Relaxed structures from a DFT study of CH2 on S's site in free-standing monolayer 2H-MoS2

They can include metastable forms and reference structures, such as a clean host or a free molecule. Learned potentials proposed many of the starting structures, and made any amorphous part.

A slab (CH2Mo36S71, charge +2), relaxed in r2SCAN+rVV10:
110
Lattice="19.0338 0 0 -9.5169 16.4837 0 0 0 19" pbc="T T F"
S 6.323 1.836 7.416
S 9.497 1.833 7.392
S 12.66 1.831 7.37
S 15.851 1.826 7.359
S 3.133 1.88 7.438
S 1.613 4.582 7.422
S 4.785 4.583 7.402
S 7.947 4.588 7.4
S 11.116 4.599 7.409
S 14.301 4.615 7.43
S 6.37 7.343 7.401
S 9.54 7.343 7.422
S 3.187 7.352 7.4
S 1.577 10.07 7.419
S 4.773 10.092 7.403
S 7.953 10.087 7.424
S -3.198 12.806 7.449
S -0.024 12.805 7.418
S 3.166 12.816 7.398
S 6.366 12.827 7.417
S -7.969 15.565 7.434
S -4.8 15.578 7.446
S -1.618 15.562 7.415
S 1.562 15.558 7.387
S 4.755 15.556 7.384
S 7.964 15.557 7.402
S -0.002 1.841 7.482
S -1.572 4.573 7.465
S -3.172 7.272 7.492
S -0.001 7.305 7.453
S 12.708 7.336 7.455
S -1.602 10.04 7.458
S -4.759 10.051 7.472
S 11.116 10.079 7.453
S -6.359 12.818 7.462
S 9.527 12.826 7.452
Mo 15.861 0.004 8.937
Mo 11.09 2.749 8.944
Mo 14.249 2.745 8.926
Mo 3.159 16.481 8.93
Mo 3.123 0.038 8.992
Mo 6.324 0.01 8.979
Mo 9.501 0 8.951
Mo 19.007 0.005 8.972
Mo 17.409 2.735 8.956
Mo 1.578 2.793 9.007
Mo 4.753 2.764 8.985
Mo 7.925 2.755 8.959
Mo 15.88 5.432 9.043
Mo 0.056 5.468 9.018
Mo 3.223 5.527 8.957
Mo 6.367 5.508 8.957
Mo 9.525 5.501 8.967
Mo 12.693 5.494 8.995
Mo -1.576 8.208 9.025
Mo 1.602 8.243 8.981
Mo 11.111 8.243 9.004
Mo 14.282 8.222 9.038
Mo 4.78 8.26 8.956
Mo 7.945 8.252 8.973
Mo -6.344 10.986 9.023
Mo -3.176 10.977 9.017
Mo -0.004 10.979 8.986
Mo 3.176 10.992 8.962
Mo 6.354 10.998 8.971
Mo 9.522 10.994 9.004
Mo -4.777 13.743 9.007
Mo -1.601 13.735 8.981
Mo 1.577 13.733 8.954
Mo 4.755 13.735 8.953
Mo 7.932 13.748 8.998
Mo 11.094 13.747 9.022
S 6.347 1.844 10.529
S 9.511 1.831 10.507
S 12.667 1.822 10.489
S 15.778 1.814 10.468
S 3.141 1.865 10.544
S 14.255 4.532 10.541
S 4.798 4.605 10.523
S 7.941 4.583 10.519
S 11.093 4.563 10.524
S 1.705 4.65 10.53
S 6.358 7.337 10.519
S 9.514 7.321 10.539
S 3.213 7.356 10.521
S 1.6 10.08 10.531
S 4.766 10.084 10.52
S 7.926 10.075 10.541
S 0 12.825 10.528
S 3.167 12.827 10.512
S 6.328 12.827 10.528
S -7.98 15.623 10.542
S -4.786 15.596 10.545
S -1.594 15.577 10.525
S 1.58 15.571 10.499
S 4.746 15.571 10.492
S 7.913 15.614 10.522
S -3.153 7.275 10.582
S 0.041 7.318 10.562
S 12.68 7.31 10.573
S -4.755 10.067 10.583
S -1.576 10.063 10.564
S 11.099 10.07 10.57
S -6.347 12.827 10.574
S -3.175 12.829 10.556
S 9.505 12.822 10.564
S -1.36 4.385 10.732
C -0.566 2.689 10.874
H 0.459 2.869 11.211
H -1.057 2.092 11.641

A slab (CH2Mo36S71, charge +2, net moment 2 μB), relaxed in r2SCAN+rVV10:
110
Lattice="19.0338 0 0 -9.5169 16.4837 0 0 0 19" pbc="T T F"
S -0.003 1.867 7.571
S 3.144 1.867 7.638
S 6.319 1.861 7.635
S 9.497 1.862 7.632
S 12.668 1.856 7.624
S 15.837 1.855 7.606
S -1.596 4.61 7.616
S 1.57 4.59 7.639
S 4.74 4.606 7.636
S 7.912 4.605 7.635
S 11.082 4.608 7.632
S 14.261 4.612 7.626
S 3.155 7.344 7.637
S -3.192 7.352 7.635
S -0.016 7.356 7.63
S 6.324 7.351 7.636
S 9.501 7.355 7.636
S 12.673 7.352 7.636
S -4.775 10.102 7.638
S -1.605 10.096 7.634
S 1.564 10.097 7.633
S 4.741 10.097 7.633
S 7.915 10.096 7.633
S 11.085 10.1 7.636
S -6.362 12.846 7.634
S -3.195 12.846 7.634
S -0.02 12.847 7.632
S 3.151 12.84 7.629
S 6.322 12.843 7.625
S 9.505 12.849 7.627
S -7.942 15.597 7.616
S -4.773 15.597 7.629
S -1.607 15.592 7.632
S 1.56 15.593 7.628
S 4.735 15.592 7.62
S 7.909 15.589 7.606
Mo -0.017 0.057 9.144
Mo -1.577 2.759 9.144
Mo 3.151 0.025 9.18
Mo 6.326 0.027 9.188
Mo 9.495 0.029 9.186
Mo 12.668 0.023 9.178
Mo 15.846 0.027 9.164
Mo 1.533 2.752 9.196
Mo 4.734 2.779 9.193
Mo 7.91 2.772 9.189
Mo 11.088 2.775 9.184
Mo 14.261 2.775 9.171
Mo -3.18 5.514 9.183
Mo -0.02 5.52 9.181
Mo 3.154 5.512 9.194
Mo 6.328 5.521 9.193
Mo 9.498 5.523 9.19
Mo 12.674 5.518 9.187
Mo -1.604 8.263 9.189
Mo 1.569 8.266 9.189
Mo 4.738 8.267 9.191
Mo 7.912 8.266 9.191
Mo 11.089 8.27 9.192
Mo 14.258 8.269 9.192
Mo -3.188 11.016 9.191
Mo -0.021 11.016 9.189
Mo 3.152 11.011 9.187
Mo 6.33 11.016 9.186
Mo 9.498 11.021 9.187
Mo 12.669 11.016 9.192
Mo -7.949 13.774 9.183
Mo -4.78 13.767 9.188
Mo -1.607 13.76 9.188
Mo 1.569 13.762 9.185
Mo 4.737 13.764 9.179
Mo 7.914 13.766 9.172
C -0.144 1.785 10.426
S 3.155 1.844 10.739
S 6.323 1.858 10.745
S 9.502 1.86 10.742
S 12.68 1.855 10.732
S 15.864 1.86 10.712
S -1.584 4.562 10.729
S 1.556 4.61 10.74
S 7.915 4.603 10.747
S 11.086 4.603 10.742
S 14.267 4.6 10.735
S -3.188 7.342 10.743
S -0.018 7.349 10.743
S 3.154 7.349 10.746
S 12.674 7.347 10.746
S 6.324 7.353 10.748
S 9.501 7.355 10.746
S -4.775 10.102 10.747
S -1.603 10.095 10.745
S 1.565 10.099 10.744
S 4.742 10.103 10.743
S 7.914 10.101 10.743
S 11.081 10.103 10.746
S -3.195 12.849 10.745
S -0.017 12.849 10.743
S 3.156 12.846 10.739
S -6.368 12.854 10.743
S 6.327 12.855 10.734
S 9.498 12.86 10.735
S -7.976 15.631 10.729
S -4.78 15.598 10.742
S -1.605 15.593 10.743
S 1.567 15.595 10.739
S 4.748 15.6 10.728
S 7.927 15.611 10.713
S 4.742 4.606 10.752
H 0.776 2.311 10.878
H -0.524 1.568 11.429

A slab (CH2Mo36S71, charge +2), relaxed in r2SCAN+rVV10:
110
Lattice="19.0338 0 0 -9.5169 16.4837 0 0 0 19" pbc="T T F"
S 0.014 1.839 7.577
S 3.163 1.844 7.643
S 6.341 1.835 7.642
S 9.513 1.833 7.639
S 12.687 1.834 7.632
S 15.861 1.828 7.616
S -1.577 4.588 7.623
S 1.593 4.563 7.643
S 4.758 4.578 7.642
S 7.931 4.581 7.642
S 11.105 4.581 7.64
S 14.278 4.583 7.634
S -3.169 7.325 7.641
S 0.002 7.327 7.636
S 3.174 7.32 7.642
S 6.348 7.324 7.642
S 9.519 7.326 7.642
S 12.692 7.329 7.643
S -4.758 10.073 7.644
S -1.586 10.074 7.641
S 1.587 10.069 7.639
S 4.759 10.068 7.639
S 7.934 10.073 7.64
S 11.108 10.073 7.643
S -6.343 12.823 7.642
S -3.171 12.819 7.641
S -0.003 12.818 7.638
S 3.17 12.817 7.635
S 6.346 12.817 7.632
S 9.523 12.82 7.634
S -7.917 15.57 7.623
S -4.755 15.568 7.636
S -1.588 15.569 7.639
S 1.582 15.566 7.635
S 4.752 15.563 7.627
S 7.929 15.568 7.616
Mo 0.011 0.027 9.149
Mo -1.557 2.742 9.149
Mo 3.172 0.005 9.184
Mo 6.341 -0.001 9.192
Mo 9.518 -0.001 9.19
Mo 12.689 0.003 9.183
Mo 1.549 2.725 9.198
Mo 4.757 2.749 9.197
Mo 11.102 2.746 9.189
Mo 14.286 2.745 9.176
Mo 7.93 2.751 9.194
Mo -3.165 5.485 9.186
Mo 0.005 5.491 9.184
Mo 3.174 5.491 9.197
Mo 6.344 5.493 9.197
Mo 9.522 5.494 9.194
Mo 12.695 5.498 9.191
Mo -4.751 8.239 9.196
Mo -1.583 8.243 9.192
Mo 1.584 8.237 9.192
Mo 4.762 8.238 9.194
Mo 7.933 8.245 9.194
Mo 11.104 8.241 9.196
Mo -6.343 10.995 9.196
Mo -3.173 10.988 9.195
Mo 0.003 10.986 9.192
Mo 3.173 10.989 9.19
Mo 6.344 10.988 9.189
Mo 9.523 10.991 9.191
Mo -7.934 13.745 9.187
Mo -4.755 13.737 9.192
Mo -1.586 13.739 9.192
Mo 1.583 13.733 9.188
Mo 4.762 13.734 9.183
Mo 7.935 13.746 9.176
Mo 6.341 16.481 9.17
C -0.126 1.758 10.423
S 3.173 1.822 10.741
S 6.345 1.831 10.746
S 9.518 1.831 10.743
S 12.699 1.832 10.733
S 15.888 1.833 10.713
S -1.565 4.542 10.73
S 1.579 4.582 10.741
S 7.933 4.579 10.748
S 11.109 4.576 10.743
S 14.284 4.571 10.736
S -3.164 7.316 10.743
S 0.001 7.321 10.743
S 3.173 7.325 10.746
S 6.347 7.326 10.748
S 9.518 7.326 10.747
S 12.693 7.325 10.746
S -4.757 10.073 10.748
S -1.584 10.072 10.745
S 1.588 10.071 10.744
S 4.76 10.073 10.743
S 7.933 10.078 10.743
S 11.105 10.076 10.746
S -6.348 12.831 10.743
S -3.171 12.822 10.745
S 0 12.82 10.743
S 3.175 12.822 10.739
S 6.351 12.827 10.733
S 9.516 12.831 10.736
S -7.951 15.604 10.73
S -4.762 15.57 10.743
S -1.586 15.57 10.744
S 1.589 15.568 10.739
S 4.763 15.57 10.729
S 7.946 15.589 10.713
S 4.759 4.578 10.753
H 0.787 2.29 10.881
H -0.51 1.534 11.423

A slab (CH2Mo36S71), relaxed in r2SCAN+rVV10:
110
Lattice="19.0338 0 0 -9.5169 16.4837 0 0 0 19" pbc="T T F"
S -0.009 1.837 7.569
S 3.179 1.827 7.605
S 6.348 1.831 7.625
S 9.52 1.832 7.633
S 12.695 1.833 7.636
S 15.874 1.84 7.637
S -1.587 4.564 7.637
S 1.582 4.585 7.615
S 4.757 4.582 7.627
S 7.931 4.58 7.633
S 11.104 4.58 7.636
S 14.278 4.577 7.636
S -3.171 7.32 7.636
S 0.002 7.328 7.63
S 3.174 7.324 7.634
S 6.344 7.327 7.636
S 9.516 7.327 7.636
S 12.689 7.325 7.636
S -4.757 10.071 7.633
S -1.584 10.071 7.633
S 1.59 10.072 7.635
S 4.761 10.072 7.638
S 7.929 10.073 7.636
S 11.102 10.073 7.634
S -6.343 12.818 7.625
S -3.168 12.817 7.629
S 0.004 12.818 7.633
S 3.175 12.818 7.635
S 6.347 12.82 7.634
S 9.514 12.82 7.627
S -7.923 15.565 7.605
S -4.751 15.563 7.618
S -1.581 15.566 7.629
S 1.59 15.567 7.633
S 4.758 15.566 7.63
S 7.923 15.568 7.615
Mo 0 0.027 9.143
Mo 1.563 2.734 9.144
Mo 3.174 -0.001 9.165
Mo 6.345 -0.001 9.18
Mo 9.519 -0.001 9.187
Mo 12.693 -0.001 9.189
Mo 15.866 -0.001 9.18
Mo -1.548 2.725 9.191
Mo 4.754 2.747 9.173
Mo 7.93 2.746 9.186
Mo 11.105 2.747 9.19
Mo 14.282 2.749 9.193
Mo 0.003 5.491 9.18
Mo 3.165 5.485 9.183
Mo 6.342 5.493 9.188
Mo 9.516 5.494 9.191
Mo 12.691 5.493 9.193
Mo 15.863 5.488 9.193
Mo -4.758 8.24 9.19
Mo -1.583 8.239 9.189
Mo 1.588 8.239 9.189
Mo 4.757 8.239 9.193
Mo 7.93 8.242 9.193
Mo 11.103 8.242 9.191
Mo -6.344 10.99 9.186
Mo -3.171 10.987 9.188
Mo 0.002 10.987 9.189
Mo 3.174 10.988 9.192
Mo 6.346 10.991 9.193
Mo 9.517 10.992 9.188
Mo -7.932 13.741 9.173
Mo -4.757 13.737 9.18
Mo -1.584 13.735 9.186
Mo 1.589 13.735 9.189
Mo 4.762 13.737 9.189
Mo 7.935 13.747 9.184
C 0.134 1.754 10.423
S 3.149 1.832 10.714
S 6.335 1.83 10.735
S 9.515 1.831 10.743
S 12.692 1.83 10.745
S 15.865 1.819 10.737
S 1.569 4.537 10.731
S -1.573 4.582 10.737
S 4.751 4.57 10.737
S 7.927 4.576 10.744
S 11.102 4.578 10.747
S -3.17 7.325 10.745
S 0.003 7.32 10.742
S 3.169 7.314 10.745
S 6.343 7.323 10.747
S 9.517 7.326 10.748
S 12.69 7.327 10.747
S -4.759 10.075 10.744
S -1.585 10.072 10.744
S 1.588 10.071 10.746
S 4.76 10.073 10.749
S 7.933 10.076 10.748
S 11.104 10.078 10.744
S -6.348 12.829 10.735
S -3.173 12.822 10.74
S 0.001 12.82 10.744
S 3.176 12.821 10.746
S 6.353 12.83 10.745
S 9.521 12.831 10.737
S -7.943 15.588 10.715
S -4.764 15.571 10.731
S -1.588 15.568 10.74
S 1.588 15.568 10.744
S 4.765 15.568 10.742
S 7.959 15.604 10.731
S 14.278 4.577 10.751
H -0.789 2.284 10.865
H 0.504 1.542 11.431

A slab (CH2Mo36S71), relaxed in r2SCAN+rVV10:
110
Lattice="19.0338 0 0 -9.5169 16.4837 0 0 0 19" pbc="T T F"
S -0.003 1.819 7.261
S 3.186 1.82 7.367
S 6.348 1.829 7.411
S 9.518 1.83 7.425
S 12.687 1.828 7.418
S 15.843 1.806 7.37
S -1.583 4.591 7.421
S 1.598 4.6 7.368
S 4.765 4.58 7.407
S 7.933 4.577 7.425
S 11.1 4.578 7.428
S 14.265 4.58 7.413
S -3.182 7.333 7.418
S 0.011 7.348 7.401
S 3.179 7.33 7.418
S 6.347 7.326 7.425
S 9.517 7.325 7.43
S 12.686 7.326 7.432
S -4.761 10.073 7.426
S -1.586 10.074 7.423
S 1.592 10.078 7.421
S 4.762 10.071 7.424
S 7.931 10.07 7.424
S 11.103 10.07 7.425
S -6.342 12.814 7.411
S -3.168 12.815 7.418
S 0.002 12.818 7.421
S 3.171 12.815 7.419
S 6.343 12.812 7.412
S 9.517 12.813 7.404
S -7.911 15.551 7.362
S -4.744 15.557 7.397
S -1.581 15.564 7.418
S 1.584 15.563 7.42
S 4.745 15.552 7.401
S 7.913 15.551 7.369
Mo 0.008 0.036 8.878
Mo 1.541 2.723 8.877
Mo 17.492 2.667 8.894
Mo 0.048 5.519 8.944
Mo -7.934 13.746 8.949
Mo -6.346 16.478 8.931
Mo 6.343 16.47 8.939
Mo 4.744 2.742 8.951
Mo 7.927 2.743 8.977
Mo 11.106 2.744 8.98
Mo 14.291 2.741 8.958
Mo 3.171 5.481 8.957
Mo 6.342 5.491 8.976
Mo 9.515 5.492 8.985
Mo 12.687 5.489 8.984
Mo 15.833 5.506 8.968
Mo -4.759 8.245 8.985
Mo -1.583 8.237 8.972
Mo 1.591 8.247 8.974
Mo 4.76 8.239 8.98
Mo 7.93 8.241 8.984
Mo 11.101 8.243 8.986
Mo -6.347 10.993 8.978
Mo -3.173 10.988 8.979
Mo 0.004 10.988 8.978
Mo 3.176 10.988 8.979
Mo 6.347 10.991 8.978
Mo 9.517 10.993 8.974
Mo -4.758 13.736 8.966
Mo -1.585 13.733 8.976
Mo 1.588 13.733 8.977
Mo 4.76 13.732 8.968
Mo 7.936 13.743 8.952
Mo -3.175 16.48 8.966
Mo 0.001 16.48 8.977
Mo 3.176 16.477 8.97
C 0.013 1.804 10.025
S -1.548 4.514 10.384
S 3.103 1.828 10.476
S 6.321 1.828 10.521
S 9.515 1.827 10.534
S 12.709 1.825 10.524
S 15.916 1.805 10.49
S 1.579 4.512 10.491
S 4.747 4.562 10.517
S 7.924 4.572 10.535
S 11.1 4.572 10.539
S 14.274 4.561 10.528
S -3.17 7.327 10.533
S 0.013 7.327 10.523
S 3.172 7.309 10.527
S 6.342 7.32 10.536
S 9.514 7.325 10.541
S 12.687 7.325 10.54
S -4.762 10.082 10.537
S -1.584 10.069 10.531
S 1.591 10.074 10.534
S 4.762 10.073 10.535
S 7.933 10.079 10.535
S 11.1 10.082 10.536
S -6.355 12.839 10.521
S -3.176 12.824 10.53
S 0.001 12.819 10.533
S 3.178 12.821 10.532
S 6.358 12.834 10.523
S 9.519 12.841 10.515
S -7.961 15.617 10.48
S -4.775 15.575 10.51
S -1.592 15.567 10.529
S 1.591 15.566 10.531
S 4.771 15.564 10.516
S 7.971 15.612 10.481
H 0.007 1.808 11.116
H -1.544 4.568 11.739

A slab (CH2Mo36S71, charge +1, net moment 1 μB), relaxed in r2SCAN+rVV10:
110
Lattice="19.0338 0 0 -9.5169 16.4837 0 0 0 19" pbc="T T F"
S -0.005 1.823 7.259
S 3.184 1.821 7.369
S 6.351 1.831 7.407
S 9.521 1.831 7.418
S 12.686 1.831 7.411
S 15.84 1.812 7.364
S -1.587 4.593 7.421
S 1.594 4.608 7.362
S 4.766 4.582 7.401
S 7.934 4.578 7.419
S 11.101 4.58 7.422
S 14.265 4.583 7.41
S -3.182 7.333 7.415
S 0.009 7.349 7.396
S 3.177 7.332 7.411
S 6.348 7.328 7.417
S 9.519 7.324 7.423
S 12.687 7.325 7.427
S -4.759 10.069 7.421
S -1.586 10.071 7.418
S 1.59 10.078 7.414
S 4.76 10.07 7.416
S 7.93 10.068 7.417
S 11.104 10.068 7.42
S -6.34 12.81 7.408
S -3.165 12.812 7.414
S 0.003 12.816 7.415
S 3.167 12.814 7.411
S 6.34 12.811 7.405
S 9.518 12.81 7.399
S 7.907 15.55 7.362
S -7.912 15.552 7.365
S -4.738 15.554 7.396
S -1.578 15.562 7.413
S 1.584 15.565 7.412
S 4.743 15.553 7.394
Mo -0.005 0.029 8.871
Mo 1.537 2.736 8.873
Mo 4.742 2.741 8.944
Mo 17.49 2.667 8.891
Mo 0.044 5.52 8.941
Mo 3.175 5.484 8.95
Mo -7.934 13.749 8.944
Mo 7.938 13.74 8.943
Mo -6.335 16.476 8.928
Mo 6.339 16.478 8.931
Mo 6.346 0 8.96
Mo 7.932 2.744 8.971
Mo 11.106 2.747 8.974
Mo 14.289 2.741 8.952
Mo 6.342 5.495 8.968
Mo 9.515 5.492 8.978
Mo 12.687 5.49 8.979
Mo 15.831 5.509 8.967
Mo -4.76 8.244 8.982
Mo -1.582 8.236 8.969
Mo 1.59 8.249 8.967
Mo 4.759 8.239 8.972
Mo 7.933 8.24 8.976
Mo 11.101 8.243 8.98
Mo -6.343 10.989 8.973
Mo -3.172 10.987 8.974
Mo 0.002 10.986 8.972
Mo 3.176 10.987 8.971
Mo 6.345 10.991 8.969
Mo 9.514 10.989 8.967
Mo -4.758 13.73 8.961
Mo -1.581 13.731 8.97
Mo 1.587 13.735 8.97
Mo 4.755 13.73 8.96
Mo 0.001 16.48 8.971
Mo 3.177 16.478 8.962
C 0.017 1.81 10.014
S -1.552 4.516 10.386
S 3.104 1.831 10.466
S 6.325 1.831 10.512
S 9.518 1.828 10.527
S 12.708 1.826 10.518
S 15.912 1.807 10.487
S 1.581 4.521 10.484
S 4.749 4.566 10.508
S 7.924 4.574 10.527
S 11.1 4.574 10.534
S 14.272 4.561 10.525
S -3.171 7.328 10.532
S 0.014 7.328 10.52
S 3.172 7.312 10.518
S 6.342 7.322 10.528
S 9.515 7.325 10.534
S 12.686 7.325 10.536
S -4.76 10.079 10.533
S -1.583 10.068 10.527
S 1.591 10.075 10.527
S 4.761 10.073 10.527
S 7.93 10.077 10.526
S 11.1 10.081 10.528
S -6.354 12.835 10.513
S -3.173 12.821 10.524
S 0.003 12.818 10.527
S 3.176 12.821 10.523
S 6.354 12.833 10.511
S 9.517 12.837 10.504
S -7.961 15.617 10.465
S -4.767 15.572 10.502
S -1.588 15.567 10.522
S 1.592 15.567 10.524
S 4.77 15.565 10.506
S 7.962 15.609 10.468
H 0.037 1.78 11.104
H -1.555 4.559 11.741

A slab (CH2Mo36S71, charge +1, net moment 1 μB), relaxed in r2SCAN+rVV10:
110
Lattice="19.0338 0 0 -9.5169 16.4837 0 0 0 19" pbc="T T F"
S -0.011 1.838 7.573
S 3.176 1.827 7.611
S 6.348 1.832 7.629
S 9.521 1.832 7.635
S 12.695 1.834 7.638
S 15.872 1.841 7.639
S -1.59 4.564 7.639
S 1.58 4.587 7.619
S 4.757 4.582 7.631
S 7.931 4.58 7.637
S 11.104 4.58 7.638
S 14.277 4.577 7.638
S -3.172 7.32 7.638
S 0 7.327 7.632
S 3.172 7.325 7.638
S 6.343 7.328 7.64
S 9.516 7.326 7.639
S 12.688 7.324 7.638
S -4.757 10.069 7.636
S -1.585 10.07 7.635
S 1.588 10.072 7.637
S 4.76 10.072 7.641
S 7.928 10.073 7.64
S 11.101 10.072 7.637
S -6.344 12.816 7.629
S -3.168 12.816 7.632
S 0.004 12.818 7.635
S 3.174 12.818 7.637
S 6.345 12.821 7.638
S 9.513 12.819 7.631
S -7.925 15.566 7.611
S -4.75 15.563 7.623
S -1.58 15.566 7.632
S 1.59 15.568 7.635
S 4.757 15.566 7.632
S 7.92 15.568 7.618
Mo -0.005 0.026 9.146
Mo 1.56 2.738 9.146
Mo 6.346 0 9.181
Mo 9.519 -0.001 9.188
Mo 12.694 -0.001 9.189
Mo 15.864 0.001 9.181
Mo -1.548 2.725 9.193
Mo 4.751 2.745 9.175
Mo 7.932 2.746 9.187
Mo 11.105 2.749 9.191
Mo 14.28 2.749 9.194
Mo 0 5.491 9.181
Mo 3.166 5.485 9.185
Mo 6.341 5.495 9.189
Mo 9.515 5.494 9.192
Mo 12.691 5.493 9.194
Mo 15.862 5.489 9.194
Mo -1.583 8.238 9.19
Mo 1.586 8.24 9.19
Mo 4.755 8.239 9.194
Mo 7.931 8.241 9.194
Mo 11.102 8.243 9.193
Mo 14.275 8.238 9.192
Mo -6.343 10.988 9.188
Mo -3.171 10.988 9.188
Mo 0 10.986 9.19
Mo 3.174 10.988 9.193
Mo 6.345 10.993 9.194
Mo 9.514 10.991 9.19
Mo -7.933 13.743 9.175
Mo -4.758 13.734 9.181
Mo -1.582 13.734 9.187
Mo 1.588 13.737 9.19
Mo 4.759 13.737 9.19
Mo 7.935 13.746 9.185
Mo -6.341 16.481 9.167
C 0.13 1.756 10.422
S 3.148 1.832 10.713
S 6.337 1.831 10.734
S 9.517 1.83 10.743
S 12.691 1.83 10.745
S 15.864 1.82 10.738
S 1.567 4.54 10.73
S -1.576 4.582 10.738
S 4.751 4.571 10.736
S 7.927 4.576 10.743
S 11.103 4.578 10.747
S -3.171 7.324 10.745
S 0.002 7.32 10.742
S 3.167 7.315 10.744
S 6.342 7.323 10.747
S 9.517 7.325 10.747
S 12.689 7.326 10.747
S -4.758 10.073 10.743
S -1.586 10.071 10.744
S 1.586 10.071 10.745
S 4.758 10.073 10.748
S 7.931 10.076 10.747
S 11.103 10.077 10.744
S -6.348 12.827 10.734
S -3.173 12.821 10.739
S 0.001 12.82 10.743
S 3.174 12.821 10.745
S 6.351 12.83 10.744
S 9.52 12.83 10.736
S -7.944 15.588 10.713
S -4.762 15.57 10.73
S -1.587 15.568 10.739
S 1.588 15.568 10.743
S 4.764 15.569 10.742
S 7.955 15.604 10.73
S 14.277 4.577 10.751
H -0.789 2.286 10.871
H 0.506 1.539 11.427

A slab (CH2Mo36S71), relaxed in HSE06:
110
Lattice="18.902 0 0 -9.451 16.3696 0 0 0 19" pbc="T T F"
S -0.011 1.825 7.576
S 3.156 1.814 7.609
S 6.303 1.819 7.628
S 9.454 1.82 7.637
S 12.607 1.821 7.641
S 15.763 1.827 7.642
S -1.576 4.533 7.642
S 7.876 4.549 7.637
S 11.027 4.548 7.64
S 14.179 4.546 7.64
S 1.571 4.554 7.619
S 4.724 4.551 7.63
S -3.149 7.27 7.641
S 0.001 7.278 7.634
S 3.151 7.274 7.637
S 6.3 7.277 7.639
S 9.45 7.276 7.64
S 12.601 7.274 7.64
S -4.725 10.001 7.637
S -1.573 10.002 7.637
S 1.578 10.003 7.638
S 4.727 10.003 7.641
S 7.874 10.004 7.639
S 11.025 10.003 7.637
S -6.3 12.73 7.628
S -3.147 12.729 7.633
S 0.003 12.73 7.637
S 3.152 12.73 7.638
S 6.302 12.732 7.637
S 9.447 12.731 7.63
S -7.869 15.458 7.609
S -4.719 15.456 7.622
S -1.571 15.459 7.633
S 1.578 15.46 7.637
S 4.724 15.458 7.634
S 7.867 15.461 7.619
Mo 0 0.027 9.14
Mo 1.552 2.715 9.14
Mo 3.151 -0.001 9.16
Mo 6.3 -0.001 9.175
Mo 9.453 0 9.183
Mo 12.605 -0.001 9.185
Mo -1.539 2.708 9.189
Mo 4.72 2.728 9.169
Mo 7.874 2.728 9.182
Mo 11.028 2.729 9.186
Mo 14.183 2.73 9.189
Mo 3.144 5.448 9.178
Mo 0.003 5.455 9.177
Mo 6.298 5.456 9.183
Mo 9.45 5.457 9.187
Mo 12.603 5.455 9.189
Mo 15.753 5.45 9.189
Mo -4.725 8.183 9.186
Mo -1.573 8.182 9.185
Mo 1.576 8.183 9.185
Mo 4.724 8.182 9.188
Mo 7.875 8.185 9.188
Mo 11.026 8.185 9.187
Mo -6.301 10.915 9.182
Mo -3.149 10.912 9.183
Mo 0.002 10.912 9.185
Mo 3.152 10.912 9.187
Mo 6.302 10.915 9.188
Mo 9.45 10.916 9.183
Mo -7.878 13.646 9.169
Mo -4.725 13.642 9.175
Mo -1.574 13.64 9.182
Mo 1.577 13.641 9.185
Mo 4.728 13.641 9.185
Mo 7.88 13.651 9.178
Mo 6.304 16.368 9.177
C 0.132 1.742 10.413
S 3.126 1.82 10.703
S 6.291 1.818 10.722
S 9.449 1.818 10.731
S 12.603 1.818 10.733
S 15.754 1.805 10.726
S 1.56 4.508 10.718
S 4.718 4.539 10.724
S 7.872 4.545 10.731
S 11.025 4.547 10.735
S 14.178 4.546 10.739
S -1.562 4.553 10.726
S -3.148 7.275 10.733
S 0.003 7.271 10.73
S 3.147 7.264 10.732
S 6.299 7.272 10.734
S 9.45 7.276 10.735
S 12.601 7.277 10.735
S -4.726 10.006 10.731
S -1.574 10.003 10.732
S 1.576 10.001 10.733
S 4.727 10.003 10.735
S 7.878 10.007 10.734
S 11.026 10.008 10.731
S -6.305 12.741 10.722
S -3.152 12.734 10.727
S 0 12.732 10.731
S 3.153 12.732 10.733
S 6.309 12.74 10.732
S 9.454 12.742 10.724
S -7.888 15.48 10.703
S -4.732 15.464 10.718
S -1.578 15.461 10.727
S 1.576 15.46 10.732
S 4.731 15.459 10.73
S 7.902 15.493 10.718
H -0.794 2.276 10.851
H 0.491 1.536 11.424
